Relaxed surfaces of WTe2As2 (R3m)

Miller indices refer to the conventional cell with roughly a = 3.6 Å, c = 35.0 Å. A slab's termination, or an adsorbate's site, needn't be the most stable one. Unless it was free, the lattice is the bulk crystal's, which may come from another functional.

A (0001) slab (2 As, 2 Te and 1 W atoms), relaxed in r2SCAN+rVV10 with the first atom held:
5
Lattice="3.5564 0 0 -1.7782 3.0799 0 0 0 23.0597" pbc="T T F"
Te 0 0 12.103
As 0 0 7.356
As 0 2.053 8.73
W 0 2.053 13.897
Te 0 0 15.688

A (11-20) slab (14 As, 14 Te and 7 W atoms), relaxed in r2SCAN+rVV10 with the first 15 atoms held:
35
Lattice="6.1599 0 0 2.0533 11.669 0 0 0 25.4092" pbc="T T F"
Te 4.107 1.791 10.926
As 6.16 5.14 10.926
As 2.053 6.515 10.926
Te 6.16 9.873 10.926
W 2.053 11.667 10.926
Te 1.027 1.791 12.705
As 3.08 5.14 12.705
As 5.133 6.515 12.705
Te 3.08 9.873 12.705
W 5.133 11.667 12.705
Te 4.107 1.791 14.483
As 6.16 5.14 14.483
As 2.053 6.515 14.483
Te 6.16 9.873 14.483
W 2.053 11.667 14.483
Te 6.781 9.43 6.214
Te 3.789 1.48 7.117
As 6.947 4.788 7.547
As 1.717 7.024 7.734
W 7.215 11.099 8.041
Te 0.74 1.526 8.811
As 5.635 6.4 8.805
As 2.83 5.159 8.993
Te 3.188 9.78 9.133
W 3.042 0.084 9.252
W 3.042 0.084 16.158
Te 3.188 9.78 16.276
As 2.83 5.159 16.416
Te 0.74 1.526 16.598
As 5.635 6.4 16.604
W 7.215 11.099 17.368
As 1.717 7.024 17.675
As 6.947 4.788 17.863
Te 3.789 1.48 18.292
Te 6.781 9.43 19.196

A (0 1 -1 11) slab (12 As, 12 Te and 6 W atoms), relaxed in r2SCAN+rVV10 with the first 17 atoms held:
30
Lattice="3.5564 0 0 1.7782 16.2388 0 0 0 31.5918" pbc="T T F"
W 1.778 7.67 12.647
Te 1.778 4.953 12.875
Te 3.556 9.672 13.156
As 3.556 15.923 13.49
As 3.556 13.507 14.01
W 3.556 5.528 14.86
Te 3.556 2.811 15.088
Te 1.778 7.53 15.369
As 1.778 13.781 15.703
As 1.778 11.365 16.223
W 1.778 3.386 17.073
Te 1.778 0.669 17.301
Te 3.556 5.388 17.582
As 3.556 11.639 17.917
As 3.556 9.223 18.436
W 3.556 1.244 19.287
Te 1.778 14.766 19.514
As 3.556 3.461 7.753
As 1.778 4.317 9.178
As 1.778 1.875 9.694
Te 3.556 7.378 10.639
As 3.556 1.969 11.453
As 1.778 15.758 11.777
Te 1.778 3.27 19.754
As 1.778 9.258 20.088
Te 3.556 11.723 21.399
W 3.556 15.718 21.362
Te 3.556 1.432 22.058
W 1.778 13.75 22.061
Te 3.556 14.67 23.892

A (10-17) slab (12 As, 12 Te and 6 W atoms), relaxed in r2SCAN+rVV10 with the first 10 atoms held:
30
Lattice="3.5564 0 0 -1.7782 13.7044 0 0 0 29.746" pbc="T T F"
Te 1.778 0.987 12.615
W 0 -0.001 14.429
As 1.778 5.992 14.355
As 0 7.701 14.509
Te 0 11.637 14.496
Te 0 2.602 15.237
As 0 7.607 16.978
W 1.778 1.614 17.052
As 1.778 9.316 17.131
Te 1.778 13.252 17.118
Te 0 11.228 7.403
As 1.778 2.469 8.897
Te 0 8.418 9.202
As 0 3.99 9.332
W 1.778 10.498 9.322
Te 1.778 13.11 10.014
As 0 4.291 11.802
W 0 12.075 11.817
As 1.778 6.002 11.865
Te 1.778 9.993 11.961
Te 1.778 4.28 17.775
W 0 2.96 19.354
As 1.778 9.076 19.611
Te 1.778 0.899 19.782
As 0 10.79 19.801
Te 0 5.008 21.147
W 1.778 2.975 21.505
As 1.778 12.644 21.903
As 0 11.016 22.295
Te 0 1.7 23.147

A (10-17) slab (12 As, 12 Te and 6 W atoms), relaxed in r2SCAN+rVV10 with the first 10 atoms held:
30
Lattice="3.5564 0 0 -1.7782 13.7044 0 0 0 29.746" pbc="T T F"
Te 1.778 0.987 12.615
W 0 -0.001 14.429
As 1.778 5.992 14.355
As 0 7.701 14.509
Te 0 11.637 14.496
Te 0 2.602 15.237
As 0 7.607 16.978
W 1.778 1.614 17.052
As 1.778 9.316 17.131
Te 1.778 13.252 17.118
Te 0 11.189 7.427
As 1.778 2.444 8.893
As 0 3.965 9.328
Te 0 8.408 9.26
W 1.778 10.486 9.347
Te 1.778 13.105 10.013
As 0 4.287 11.796
W 0 12.071 11.816
As 1.778 5.999 11.859
Te 1.778 9.989 11.984
Te 1.778 4.302 17.686
W 0 3.032 19.298
As 1.778 9.179 19.601
As 0 10.892 19.723
Te 1.778 0.983 19.844
Te 0 5.199 20.977
W 1.778 3.195 21.442
As 1.778 12.725 22.086
As 0 11.079 22.197
Te 0 2.154 23.242
